Relaxed surfaces of FeGe2 (I4/mcm)

Miller indices refer to the conventional cell with roughly a = 5.8 Å, c = 4.9 Å. A slab's termination, or an adsorbate's site, needn't be the most stable one. Unless it was free, the lattice is the bulk crystal's, which may come from another functional.

A (101) slab (12 Fe and 24 Ge atoms), relaxed in PBEsol:
36
Lattice="4.7842 0 0 2.303 9.2248 0 0 0 24.1757" pbc="T T F"
Ge 2.961 2.887 7.133
Ge 6.505 7.5 7.133
Fe 5.356 3.142 7.521
Fe 4.115 7.754 7.521
Ge 0.716 0.749 7.596
Ge 4.259 5.362 7.596
Ge 3.131 0.171 8.808
Ge 1.891 4.784 8.808
Fe 1.845 2.23 9.332
Fe 5.388 6.842 9.332
Ge 4.236 2.91 9.656
Ge 2.995 7.523 9.656
Ge 0.697 0.582 10.776
Ge 4.241 5.194 10.776
Fe 3.104 1.272 11.157
Fe 1.863 5.884 11.157
Ge 1.814 3.415 11.487
Ge 5.358 8.027 11.487
Ge 4.389 2.797 12.689
Ge 3.148 7.41 12.689
Fe 4.34 0.328 13.018
Fe 3.099 4.94 13.018
Ge 1.962 1.018 13.4
Ge 5.506 5.63 13.4
Ge 1.967 3.302 14.52
Ge 5.511 7.914 14.52
Fe 4.358 3.982 14.843
Fe 3.118 8.595 14.843
Ge 4.312 1.429 15.368
Ge 3.072 6.041 15.368
Ge 1.944 0.85 16.579
Ge 5.487 5.463 16.579
Fe 0.847 3.071 16.655
Fe 4.391 7.683 16.655
Ge 3.242 3.325 17.042
Ge 2.001 7.937 17.042

A (110) slab (8 Fe and 16 Ge atoms, net moment 0.4 μB), relaxed in PBEsol with the first 9 atoms held:
24
Lattice="4.7842 0 0 -2.303 4.1934 0 0 0 29.2867" pbc="T T F"
Ge -0.531 3.145 12.465
Fe 0.62 1.048 13.232
Fe 1.861 3.145 13.232
Ge 3.012 1.048 14
Ge 0.577 2.489 15.287
Ge -1.64 3.801 15.287
Ge 3.012 1.048 16.573
Fe 0.62 1.048 17.341
Fe 1.861 3.145 17.341
Ge 0.644 2.45 7.022
Ge -1.706 3.84 7.022
Ge 3.012 1.048 8.319
Fe 0.62 1.048 9.172
Fe 1.861 3.145 9.172
Ge -0.531 3.145 9.837
Ge 4.118 0.394 11.18
Ge 1.907 1.702 11.18
Ge -0.531 3.145 18.217
Ge 4.116 0.395 19.388
Ge 1.909 1.701 19.388
Ge -0.531 3.145 20.981
Fe 0.62 1.048 21.364
Fe 1.861 3.145 21.364
Ge 3.012 1.048 22.177

A (110) slab (16 Fe and 32 Ge atoms), relaxed in PBEsol:
48
Lattice="4.7842 0 0 -0.1782 8.3868 0 0 0 30.5731" pbc="T T F"
Ge 4.057 2.464 7.109
Ge 1.79 3.827 7.109
Ge 1.754 1.029 8.378
Ge 4.093 5.261 8.378
Fe 4.156 1.068 9.135
Fe 1.69 5.222 9.135
Fe 0.442 7.338 9.207
Fe 2.923 3.145 9.261
Ge 2.834 7.338 9.648
Ge 0.531 3.145 9.85
Ge 0.663 0.379 11.179
Ge 2.876 1.684 11.195
Ge 2.971 4.606 11.195
Ge 0.4 5.911 11.179
Ge 2.834 7.338 12.365
Ge 0.531 3.145 12.456
Fe 4.165 1.053 13.231
Fe 1.681 5.237 13.231
Fe 0.442 7.338 13.231
Fe 2.923 3.145 13.256
Ge 1.778 1.037 13.998
Ge 4.069 5.253 13.998
Ge 4.209 2.487 15.299
Ge 1.638 3.803 15.299
Ge 1.728 6.681 15.274
Ge 3.941 7.996 15.274
Ge 1.766 1.06 16.575
Ge 4.081 5.231 16.575
Fe 4.163 1.044 17.342
Fe 2.923 3.145 17.342
Fe 1.684 5.247 17.342
Fe 0.442 7.338 17.317
Ge 2.834 7.338 18.117
Ge 0.531 3.145 18.208
Ge 0.668 0.413 19.378
Ge 2.881 1.717 19.393
Ge 2.966 4.573 19.393
Ge 0.394 5.877 19.378
Ge 2.834 7.338 20.723
Ge 0.531 3.145 20.925
Fe 0.442 7.338 21.312
Fe 4.172 1.029 21.437
Fe 2.923 3.145 21.366
Fe 1.675 5.261 21.437
Ge 1.79 1.068 22.195
Ge 4.057 5.223 22.195
Ge 1.576 6.657 23.463
Ge 4.093 8.02 23.463

A (312) slab (16 Fe and 32 Ge atoms), relaxed in PBEsol:
48
Lattice="4.7842 0 0 -0.1782 11.741 0 0 0 25.8785" pbc="T T F"
Fe 0.359 11.101 7.298
Ge 2.718 11.409 7.438
Ge 0.223 1.657 7.583
Ge 1.729 7.183 7.952
Ge 4.064 9.052 8.019
Fe 1.658 9.52 8.612
Fe 4.187 3.596 8.659
Ge 1.775 4.053 8.869
Ge 4.204 6.042 8.899
Ge 2.896 1.594 9.332
Ge 0.38 11.403 9.644
Fe 2.942 8.005 10.021
Fe 0.583 2.107 10.069
Ge 0.548 8.49 10.533
Ge 2.951 10.485 10.463
Ge 1.757 5.941 10.765
Ge 4.111 4.049 11.012
Fe 4.166 6.499 11.44
Fe 1.861 0.62 11.508
Ge 1.904 3.108 11.905
Ge 4.231 1.163 12.03
Ge 0.538 10.309 12.428
Ge 2.878 8.404 12.478
Fe 0.625 5.015 12.908
Fe 2.918 10.858 12.97
Ge 0.666 7.469 13.401
Ge 3.006 5.564 13.451
Ge 4.275 2.969 13.848
Ge 1.818 1.024 13.974
Fe 1.86 3.512 14.371
Fe 4.162 9.374 14.439
Ge 4.395 0.083 14.866
Ge 1.786 9.932 15.114
Ge 2.995 7.383 15.345
Ge 0.592 5.388 15.415
Fe 3.139 2.025 15.81
Fe 0.602 7.868 15.857
Ge 3.163 4.47 16.234
Ge 0.825 2.538 16.546
Ge 1.946 0.079 17.009
Ge 4.124 9.831 16.979
Fe 4.319 0.536 17.219
Fe 1.886 6.353 17.266
Ge 4.265 6.822 17.859
Ge 1.814 8.69 17.927
Ge 3.499 2.475 18.295
Ge 0.826 4.464 18.44
Fe 3.185 4.772 18.581

A (211) slab (20 Fe and 40 Ge atoms), relaxed in PBEsol:
60
Lattice="8.3887 0 0 4.1435 8.5575 0 0 0 24.4731" pbc="T T F"
Ge 9.397 3.699 7.205
Ge 7.274 7.977 7.205
Fe 5.234 3.17 7.324
Fe 11.5 7.448 7.324
Ge 6.032 0.906 7.487
Ge 3.91 5.185 7.487
Ge 0.416 0.792 7.632
Ge 6.682 5.071 7.632
Ge 3.212 2.05 7.935
Ge 9.478 6.328 7.935
Fe 7.421 2.792 8.276
Fe 5.298 7.071 8.276
Fe 9.553 2.422 9.398
Fe 7.43 6.701 9.398
Ge 5.334 3.184 9.649
Ge 11.6 7.463 9.649
Ge 4.689 0.165 9.721
Ge 2.566 4.443 9.721
Ge 1.882 0.115 9.98
Ge 8.148 4.394 9.98
Ge 7.445 1.366 10.29
Ge 5.322 5.644 10.29
Fe 3.277 2.102 10.517
Fe 9.543 6.381 10.517
Fe 5.399 1.769 11.666
Fe 3.276 6.047 11.666
Ge 9.6 2.518 11.875
Ge 7.477 6.797 11.875
Ge 6.874 3.766 12.167
Ge 4.752 8.044 12.167
Ge 3.942 3.724 12.306
Ge 10.208 8.003 12.306
Ge 3.339 0.693 12.598
Ge 9.605 4.972 12.598
Fe 7.54 1.442 12.807
Fe 5.417 5.721 12.807
Fe 1.273 1.108 13.956
Fe 7.539 5.387 13.956
Ge 5.494 1.845 14.183
Ge 3.371 6.124 14.183
Ge 2.668 3.096 14.493
Ge 8.935 7.375 14.493
Ge 7.605 0.027 14.824
Ge 8.25 3.046 14.752
Ge 5.482 4.305 14.824
Ge 6.128 7.325 14.752
Fe 3.386 0.788 15.075
Fe 9.652 5.067 15.075
Fe 5.518 0.419 16.198
Fe 3.396 4.698 16.198
Ge 1.338 1.161 16.538
Ge 7.604 5.44 16.538
Ge 4.134 2.419 16.841
Ge 10.4 6.697 16.841
Ge 6.907 2.305 16.986
Ge 4.784 6.583 16.986
Fe 7.705 0.041 17.149
Fe 5.583 4.32 17.149
Ge 9.808 3.791 17.268
Ge 7.686 8.07 17.268

A (314) slab (24 Fe and 48 Ge atoms), relaxed in PBEsol:
72
Lattice="4.7842 0 0 2.303 16.9597 0 0 0 25.6934" pbc="T T F"
Ge 3.115 2.452 7.127
Ge 4.084 16.886 7.072
Ge 5.39 8.95 7.198
Fe 4.171 0.24 7.395
Ge 3.934 6.434 7.415
Fe 3.03 8.614 7.363
Ge 6.58 14.893 7.966
Ge 5.265 12.326 8.057
Ge 0.683 2.185 8.239
Fe 4.11 4.266 8.311
Ge 1.707 4.904 8.449
Fe 2.878 12.759 8.382
Ge 2.871 10.407 8.975
Ge 1.732 7.42 9.073
Fe 4.153 8.202 9.347
Ge 4.212 14.592 9.285
Fe 2.926 16.725 9.348
Ge 3.018 0.498 9.52
Ge 3.002 2.972 10.09
Ge 4.126 5.856 10.189
Fe 0.619 3.705 10.343
Ge 5.451 10.072 10.315
Fe 4.14 12.198 10.322
Ge 6.529 12.954 10.508
Ge 6.557 15.422 11.121
Ge 0.577 1.381 11.2
Fe 5.408 7.692 11.336
Fe 4.181 16.175 11.336
Ge 1.902 5.545 11.434
Ge 2.998 8.463 11.488
Ge 2.997 10.934 12.125
Ge 4.121 13.839 12.186
Fe 1.857 3.2 12.349
Fe 5.397 11.681 12.329
Ge 3.154 1.04 12.518
Ge 4.25 3.942 12.529
Ge 4.256 6.445 13.164
Ge 5.352 9.347 13.175
Fe 1.865 7.187 13.344
Fe 5.412 15.666 13.364
Ge 1.904 13.508 13.507
Ge 3.028 16.413 13.569
Ge 0.724 1.925 14.206
Ge 1.82 4.842 14.259
Fe 3.098 2.696 14.358
Fe 1.843 11.172 14.357
Ge 3.145 9.006 14.494
Ge 4.252 11.925 14.573
Ge 4.28 14.393 15.185
Ge 3.054 0.315 15.378
Fe 3.103 6.682 15.351
Fe 6.669 15.149 15.371
Ge 4.38 4.531 15.504
Ge 5.505 7.415 15.603
Ge 5.488 9.89 16.174
Fe 4.354 2.186 16.347
Fe 3.099 10.622 16.345
Ge 1.813 12.755 16.408
Ge 1.99 2.967 16.621
Ge 3.153 16.94 16.719
Ge 2.015 5.483 17.245
Fe 3.147 14.588 17.311
Fe 4.396 6.122 17.382
Ge 3.039 8.202 17.455
Ge 5.545 15.021 17.637
Ge 4.229 12.454 17.728
Fe 0.692 1.774 18.33
Ge 4.572 3.954 18.279
Fe 4.335 10.147 18.298
Ge 3.116 1.438 18.495
Ge 5.391 7.935 18.567
Ge 1.941 10.46 18.621

A (100) slab (16 Fe and 32 Ge atoms), relaxed in PBEsol:
48
Lattice="4.8725 0 0 0 11.6329 0 0 0 24.686" pbc="T T F"
Ge 2.436 1.71 7.085
Ge 0 4.096 7.082
Ge 2.436 7.526 7.085
Ge 0 9.912 7.082
Fe 1.212 5.813 8.161
Fe 3.661 5.813 8.161
Fe 1.212 11.63 8.161
Fe 3.661 11.63 8.161
Ge 0 2.009 8.726
Ge 2.436 3.799 8.721
Ge 0 7.825 8.726
Ge 2.436 9.616 8.721
Ge 2.436 0.932 10.011
Ge 0 4.873 10.017
Ge 2.436 6.748 10.011
Ge 0 10.69 10.017
Fe 1.219 2.901 10.867
Fe 3.654 2.901 10.867
Fe 1.219 8.718 10.867
Fe 3.654 8.718 10.867
Ge 0 0.905 11.798
Ge 2.436 4.894 11.799
Ge 0 6.722 11.798
Ge 2.436 10.711 11.799
Ge 2.436 1.983 12.888
Ge 0 3.811 12.887
Ge 2.436 7.8 12.888
Ge 0 9.627 12.887
Fe 1.218 5.804 13.819
Fe 3.655 5.804 13.819
Fe 1.218 11.62 13.819
Fe 3.655 11.62 13.819
Ge 0 1.957 14.675
Ge 2.436 3.832 14.669
Ge 0 7.773 14.675
Ge 2.436 9.648 14.669
Ge 2.436 0.88 15.96
Ge 0 4.906 15.965
Ge 2.436 6.697 15.96
Ge 0 10.722 15.965
Fe 1.224 2.892 16.525
Fe 3.648 2.892 16.525
Fe 1.224 8.709 16.525
Fe 3.648 8.709 16.525
Ge 0 1.179 17.601
Ge 2.436 4.61 17.604
Ge 0 6.995 17.601
Ge 2.436 10.426 17.604

A (314) slab (24 Fe and 48 Ge atoms, net moment 0.1 μB), relaxed in PBEsol:
72
Lattice="4.7842 0 0 2.303 16.9597 0 0 0 26.7092" pbc="T T F"
Ge 3.136 2.389 7.131
Ge 4.105 16.841 7.07
Fe 4.191 0.192 7.398
Ge 6.592 14.859 7.997
Ge 5.273 12.341 8.086
Ge 0.715 2.117 8.247
Fe 4.183 4.14 8.37
Ge 1.785 4.864 8.372
Fe 2.886 12.696 8.405
Ge 3.001 10.38 9
Ge 1.736 7.627 9.053
Ge 4.222 14.578 9.304
Fe 4.127 8.283 9.39
Fe 2.949 16.701 9.367
Ge 3.037 0.469 9.531
Ge 4.106 5.925 9.981
Ge 2.99 2.943 10.11
Fe 0.614 3.692 10.327
Ge 5.454 10.09 10.284
Fe 4.156 12.228 10.366
Ge 1.765 12.943 10.538
Ge 6.573 15.413 11.142
Ge 0.591 1.369 11.209
Ge 1.885 5.578 11.327
Fe 5.363 7.707 11.319
Fe 4.197 16.169 11.364
Ge 2.956 8.465 11.491
Ge 3 10.931 12.122
Ge 4.138 13.843 12.225
Fe 1.867 3.197 12.342
Fe 5.406 11.678 12.347
Ge 3.16 1.039 12.52
Ge 4.245 3.955 12.508
Ge 4.226 6.439 13.12
Ge 5.346 9.343 13.175
Fe 1.841 7.186 13.325
Fe 5.425 15.661 13.384
Ge 1.919 13.505 13.534
Ge 3.039 16.409 13.589
Ge 0.717 1.933 14.202
Ge 1.802 4.848 14.189
Fe 3.095 2.691 14.367
Fe 1.859 11.169 14.362
Ge 3.127 9.005 14.484
Ge 4.265 11.916 14.587
Ge 4.309 14.383 15.218
Fe 3.069 6.679 15.345
Ge 3.078 0.31 15.382
Fe 6.687 15.141 15.39
Ge 4.372 4.519 15.501
Ge 5.476 7.435 15.568
Ge 5.5 9.904 16.172
Fe 3.11 10.619 16.343
Fe 4.349 2.195 16.382
Ge 1.811 12.757 16.425
Ge 1.972 2.944 16.599
Ge 3.16 16.922 16.728
Ge 1.925 5.418 17.178
Fe 4.317 6.147 17.343
Fe 3.139 14.565 17.319
Ge 3.044 8.269 17.405
Ge 4.265 12.467 17.709
Ge 5.53 15.22 17.657
Ge 3.178 1.024 18.337
Fe 0.779 1.748 18.34
Fe 4.38 10.152 18.304
Ge 4.247 3.771 18.462
Ge 1.992 10.506 18.623
Ge 5.457 7.989 18.713
Fe 5.555 5.696 19.311
Ge 1.827 3.499 19.579
Ge 3.16 6.007 19.639

A (312) slab (16 Fe and 32 Ge atoms, net moment 0.4 μB), relaxed in PBEsol:
48
Lattice="4.7842 0 0 -0.1782 11.741 0 0 0 25.508" pbc="T T F"
Ge 0.415 11.539 7.11
Ge 2.982 1.868 7.24
Fe 0.598 2.098 7.728
Fe 2.835 8.067 7.856
Ge 0.423 8.409 7.949
Ge 2.892 10.465 7.998
Ge 4.268 4.129 8.485
Ge 1.732 6.066 8.555
Fe 1.841 0.607 9.149
Fe 4.114 6.457 9.1
Ge 1.917 3.179 9.467
Ge 4.235 1.126 9.635
Ge 0.487 10.286 9.856
Ge 2.862 8.418 10.15
Fe 0.639 5.013 10.571
Fe 2.912 10.867 10.565
Ge 0.642 7.47 10.989
Ge 3.029 5.519 11.098
Ge 4.257 2.97 11.432
Ge 1.801 1.042 11.558
Fe 1.871 3.502 12.016
Fe 4.166 9.364 12.013
Ge 4.383 0.087 12.488
Ge 1.761 9.922 12.558
Ge 3.023 7.329 12.95
Ge 0.58 5.422 13.02
Fe 3.091 2.007 13.492
Fe 0.619 7.887 13.495
Ge 3.161 4.468 13.95
Ge 0.705 2.539 14.076
Ge 1.755 11.731 14.41
Ge 4.142 9.78 14.519
Fe 4.324 0.497 14.936
Fe 1.872 6.383 14.943
Ge 1.922 8.832 15.358
Ge 4.297 6.964 15.651
Ge 0.728 4.384 15.873
Ge 3.045 2.33 16.041
Fe 3.121 4.902 16.359
Fe 0.671 10.793 16.408
Ge 0.695 1.38 17.023
Ge 3.052 11.185 16.953
Ge 1.893 6.786 17.51
Ge 4.361 8.841 17.559
Fe 1.949 9.184 17.652
Fe 4.365 3.411 17.78
Ge 1.98 3.642 18.268
Ge 4.369 5.712 18.398

A (112) slab (12 Fe and 24 Ge atoms), relaxed in PBEsol:
36
Lattice="4.7842 0 0 0 8.2166 0 0 0 26.7202" pbc="T T F"
Ge 4.364 8.031 7
Fe 2.001 0.024 7.246
Ge 2.829 2.184 7.796
Ge 1.974 6.102 8.353
Fe 3.124 0.015 9.249
Ge 0.701 0.812 9.187
Ge 0.621 3.426 9.151
Fe 3.03 4.086 9.17
Ge 4.417 6.122 9.646
Ge 3.069 2.075 10.618
Ge 1.932 4.877 11.216
Ge 1.951 7.421 11.235
Fe 4.359 0 11.298
Fe 4.331 4.108 11.296
Ge 0.844 2.067 11.908
Ge 4.29 6.16 12.67
Ge 3.202 0.762 13.367
Ge 3.18 3.348 13.353
Fe 0.784 4.114 13.365
Fe 0.814 8.213 13.355
Ge 2.092 6.167 14.05
Ge 0.754 2.044 14.812
Fe 2.051 0.003 15.424
Fe 2.023 4.111 15.422
Ge 4.431 4.906 15.485
Ge 4.45 7.45 15.504
Ge 3.313 2.035 16.102
Ge 1.965 6.205 17.074
Ge 0.897 3.299 17.533
Fe 3.258 4.096 17.471
Fe 3.352 0.024 17.55
Ge 0.977 0.685 17.569
Ge 4.408 6.225 18.367
Ge 3.553 1.927 18.924
Fe 4.381 4.087 19.475
Ge 2.018 4.296 19.72

A (112) slab (12 Fe and 24 Ge atoms), relaxed in PBEsol:
36
Lattice="4.7842 0 0 0 8.2166 0 0 0 25.9352" pbc="T T F"
Ge 3.113 2.054 7.103
Ge 1.789 4.72 7.663
Ge 1.789 7.604 7.663
Fe 4.184 0.046 7.842
Fe 4.185 4.062 7.842
Ge 0.721 2.054 8.206
Ge 4.126 6.162 9.013
Ge 2.991 0.782 9.828
Ge 2.991 3.327 9.828
Fe 0.612 0.013 9.851
Fe 0.612 4.096 9.851
Ge 1.902 6.163 10.379
Ge 0.575 2.054 11.247
Fe 1.867 4.109 11.929
Ge 4.253 4.884 11.911
Ge 4.253 7.441 11.911
Fe 1.867 8.216 11.929
Ge 3.144 2.054 12.607
Ge 1.818 6.162 13.329
Fe 3.096 0.001 14.006
Ge 0.709 0.776 14.024
Ge 0.709 3.333 14.024
Fe 3.096 4.107 14.006
Ge 4.387 6.162 14.689
Ge 3.06 2.054 15.556
Fe 4.35 4.121 16.084
Ge 1.971 4.89 16.107
Ge 1.972 7.435 16.107
Fe 4.351 8.204 16.084
Ge 0.836 2.054 16.922
Ge 4.242 6.163 17.729
Fe 0.778 4.155 18.093
Fe 0.778 8.171 18.094
Ge 3.174 0.613 18.272
Ge 3.173 3.496 18.272
Ge 1.85 6.162 18.832

A (510) slab (20 Fe and 40 Ge atoms, net moment 0.5 μB), relaxed in PBEsol with the first 23 atoms held:
60
Lattice="4.8725 0 0 -2.4362 14.8354 0 0 0 26.1863" pbc="T T F"
Fe 1.218 5.704 10.992
Fe 3.654 5.704 10.992
Ge 0 1.779 11.135
Ge 2.436 3.564 11.493
Ge 2.436 13.546 11.631
Ge 2.436 0.496 11.989
Fe -1.218 11.407 12.132
Fe 1.218 11.407 12.132
Ge 0 7.483 12.275
Ge 2.436 9.268 12.633
Ge 0 4.415 12.771
Ge 2.436 6.199 13.129
Fe 1.218 2.275 13.272
Fe 3.654 2.275 13.272
Ge 0 13.187 13.415
Ge 0 0.136 13.773
Ge 0 10.118 13.911
Ge 2.436 11.903 14.269
Fe -1.218 7.979 14.412
Fe 1.218 7.979 14.412
Ge 2.436 4.055 14.555
Ge 0 5.84 14.913
Ge 2.436 0.986 15.051
Ge 0 5.223 7.045
Ge 2.436 7.601 7.501
Fe 1.226 3.346 7.798
Fe 3.646 3.346 7.798
Ge 0 1.239 8.141
Ge 0 10.982 8.153
Ge 2.436 13.268 8.522
Ge 2.436 5.22 8.706
Fe -1.22 9.083 8.886
Fe 1.22 9.083 8.886
Ge 0 6.984 9.034
Ge 2.436 1.96 9.281
Ge 0 3.938 9.767
Fe 1.221 0.008 9.948
Fe 3.651 0.008 9.948
Ge 2.436 10.931 9.87
Ge 0 12.735 10.162
Ge 2.436 7.798 10.522
Ge 0 9.645 10.887
Ge 0 2.735 15.547
Fe -1.219 13.68 15.52
Fe 1.219 13.68 15.52
Ge 2.436 9.726 15.661
Ge 0 11.595 15.994
Ge 2.436 6.675 16.384
Fe 1.212 4.574 16.558
Fe 3.66 4.574 16.558
Ge 0 8.457 16.711
Ge 0 0.522 16.957
Ge 2.436 2.628 17.17
Ge 2.436 12.378 17.31
Fe -1.212 10.348 17.665
Fe 1.212 10.348 17.665
Ge 0 14.328 17.7
Ge 0 6.088 17.938
Ge 2.436 8.444 18.392
Ge 0 11.912 18.954

A (512) slab (20 Fe and 40 Ge atoms), relaxed in PBEsol:
60
Lattice="8.3887 0 0 -0.1017 9.5074 0 0 0 24.4742" pbc="T T F"
Ge 5.93 9.385 7.216
Fe 5.131 2.072 7.325
Ge 0.851 2.586 7.437
Ge 3.136 1.008 7.812
Ge 3.848 3.971 7.976
Ge 6.584 3.826 8.122
Fe 7.33 1.539 8.248
Ge 7.201 6.687 8.273
Fe 3.093 6.158 8.383
Ge 1.057 4.976 8.674
Ge 1.777 8.042 9.014
Ge 4.595 7.96 8.953
Fe 1.169 0.842 9.152
Fe 5.276 5.576 9.218
Ge 5.319 1.512 9.628
Ge 7.427 9.021 9.601
Ge 2.573 2.714 10.052
Fe 3.293 0.253 10.232
Ge 8.146 2.593 10.242
Fe 7.449 4.969 10.192
Ge 3.23 5.646 10.664
Ge 5.317 3.739 10.844
Ge 0.478 6.825 11.027
Fe 1.161 4.392 11.23
Ge 6.006 6.74 11.203
Fe 5.314 9.138 11.187
Ge 1.206 0.308 11.559
Ge 3.226 7.882 11.841
Ge 6.88 1.435 12.15
Fe 7.445 8.542 12.16
Ge 3.936 1.397 12.324
Fe 3.269 3.796 12.314
Ge 7.489 4.457 12.633
Ge 1.222 2.523 12.915
Fe 1.165 7.947 13.244
Fe 5.401 3.201 13.286
Ge 4.709 5.598 13.271
Ge 1.848 5.514 13.447
Ge 5.398 8.599 13.629
Ge 7.485 6.692 13.809
Ge 2.671 0.238 14.231
Fe 7.524 2.578 14.241
Fe 3.266 7.369 14.281
Ge 8.243 0.118 14.422
Ge 5.497 1.32 14.845
Ge 3.288 3.318 14.873
Fe 1.259 1.989 15.322
Fe 5.438 6.763 15.255
Ge 0.549 4.297 15.459
Ge 6.12 4.378 15.52
Ge 1.27 7.363 15.8
Fe 7.622 6.181 16.09
Fe 3.486 1.292 16.226
Ge 3.513 5.652 16.201
Ge 4.131 8.512 16.352
Ge 6.867 8.368 16.498
Ge 7.68 1.823 16.661
Ge 1.577 0.245 17.037
Fe 5.685 0.759 17.149
Ge 4.785 2.954 17.258

A (301) slab (24 Fe and 48 Ge atoms), relaxed in PBEsol:
72
Lattice="8.3887 0 0 4.0419 10.9081 0 0 0 24.8376" pbc="T T F"
Ge 1.737 3.608 7.181
Ge 3.758 9.062 7.181
Fe 7.21 0.314 7.682
Fe 9.23 5.768 7.682
Ge 2.825 0.815 7.783
Ge 4.846 6.269 7.783
Ge 7.2 4.637 7.985
Ge 9.221 10.091 7.985
Fe 2.988 5.07 8.528
Fe 5.009 10.524 8.528
Ge 8.704 1.984 8.648
Ge 10.725 7.438 8.648
Ge 5.901 2.036 8.718
Ge 7.922 7.49 8.718
Fe 5.216 4.27 9.276
Fe 7.237 9.724 9.276
Ge 3.198 2.848 9.475
Ge 5.218 8.302 9.475
Ge 9.383 4.816 9.872
Ge 11.404 10.27 9.872
Fe 7.347 3.474 10.231
Fe 9.368 8.928 10.231
Ge 4.612 0.452 10.51
Ge 6.633 5.906 10.51
Ge 1.769 0.329 10.656
Ge 3.79 5.783 10.656
Fe 1.075 2.686 11.081
Fe 3.096 8.14 11.081
Ge 7.346 1.347 11.454
Ge 5.25 3.286 11.548
Ge 9.367 6.802 11.454
Ge 7.271 8.74 11.548
Fe 3.196 1.915 11.933
Fe 5.217 7.37 11.933
Ge 2.534 4.285 12.343
Ge 4.555 9.739 12.343
Ge 7.977 4.212 12.494
Ge 9.998 9.666 12.494
Fe 5.294 1.128 12.904
Fe 7.315 6.582 12.904
Ge 5.261 5.212 13.289
Ge 7.282 10.666 13.289
Ge 1.144 1.696 13.384
Ge 3.165 7.15 13.384
Fe 7.415 0.357 13.757
Fe 9.436 5.811 13.757
Ge 6.721 2.714 14.182
Ge 8.742 8.168 14.182
Ge 3.878 2.591 14.327
Ge 5.899 8.046 14.327
Fe 3.164 5.023 14.607
Fe 5.185 10.477 14.607
Ge 9.517 3.681 14.965
Ge 11.538 9.135 14.965
Ge 5.293 0.195 15.363
Ge 7.314 5.649 15.363
Fe 5.295 4.227 15.561
Fe 7.316 9.681 15.561
Ge 2.59 1.007 16.119
Ge 4.611 6.461 16.119
Ge 8.175 1.059 16.19
Ge 10.196 6.513 16.19
Fe 7.524 3.427 16.309
Fe 9.545 8.881 16.309
Ge 3.311 3.86 16.852
Ge 5.332 9.314 16.852
Ge 5.665 2.228 17.055
Ge 7.686 7.683 17.055
Fe 1.281 2.729 17.155
Fe 3.302 8.183 17.155
Ge 8.774 4.889 17.656
Ge 10.795 10.343 17.656

A (512) slab (20 Fe and 40 Ge atoms, net moment 1.1 μB), relaxed in PBEsol:
60
Lattice="8.3887 0 0 -0.1017 9.5074 0 0 0 24.7352" pbc="T T F"
Ge 3.013 3.237 7.263
Ge 5.64 4.728 7.625
Ge 0.139 4.505 7.793
Fe 0.914 2.282 7.897
Ge 0.765 7.345 7.948
Fe 4.965 6.948 8.007
Ge 2.958 5.693 8.305
Ge 3.673 8.833 8.615
Ge 6.502 8.606 8.745
Fe 7.185 6.242 8.802
Fe 3.006 1.529 8.892
Ge 7.19 2.047 9.014
Ge 0.971 0.202 9.221
Ge 4.565 3.276 9.572
Fe 5.23 0.913 9.817
Ge 1.65 3.29 9.923
Fe 0.98 5.663 9.854
Ge 5.146 6.305 10.245
Ge 7.225 4.348 10.378
Ge 2.394 7.521 10.649
Fe 7.346 0.279 10.833
Ge 7.934 7.388 10.846
Fe 3.084 5.061 10.851
Ge 3.116 0.953 11.212
Ge 5.136 8.552 11.464
Ge 0.359 2.103 11.759
Fe 5.202 4.439 11.85
Fe 0.963 9.2 11.839
Ge 5.887 2.036 11.906
Ge 0.986 5.139 12.248
Ge 3.157 3.165 12.487
Ge 6.645 6.268 12.829
Fe 7.33 3.865 12.885
Fe 3.079 8.611 12.896
Ge 3.784 6.201 12.976
Ge 7.294 9.259 13.271
Ge 1.027 7.352 13.524
Ge 4.598 0.916 13.889
Fe 1.059 3.243 13.884
Fe 5.186 8.025 13.902
Ge 1.75 0.784 14.087
Ge 5.307 3.956 14.358
Ge 7.386 1.999 14.49
Ge 2.493 5.014 14.812
Fe 3.164 2.642 14.881
Fe 7.302 7.391 14.918
Ge 7.967 5.028 15.163
Ge 3.172 8.102 15.514
Ge 5.342 6.257 15.721
Fe 1.137 6.776 15.844
Fe 5.348 2.062 15.933
Ge 5.929 9.206 15.99
Ge 0.369 8.979 16.12
Ge 1.185 2.612 16.43
Fe 7.568 1.356 16.728
Ge 3.379 0.959 16.788
Fe 3.23 6.022 16.838
Ge 4.004 3.799 16.942
Ge 6.892 3.576 17.11
Ge 1.13 5.067 17.472
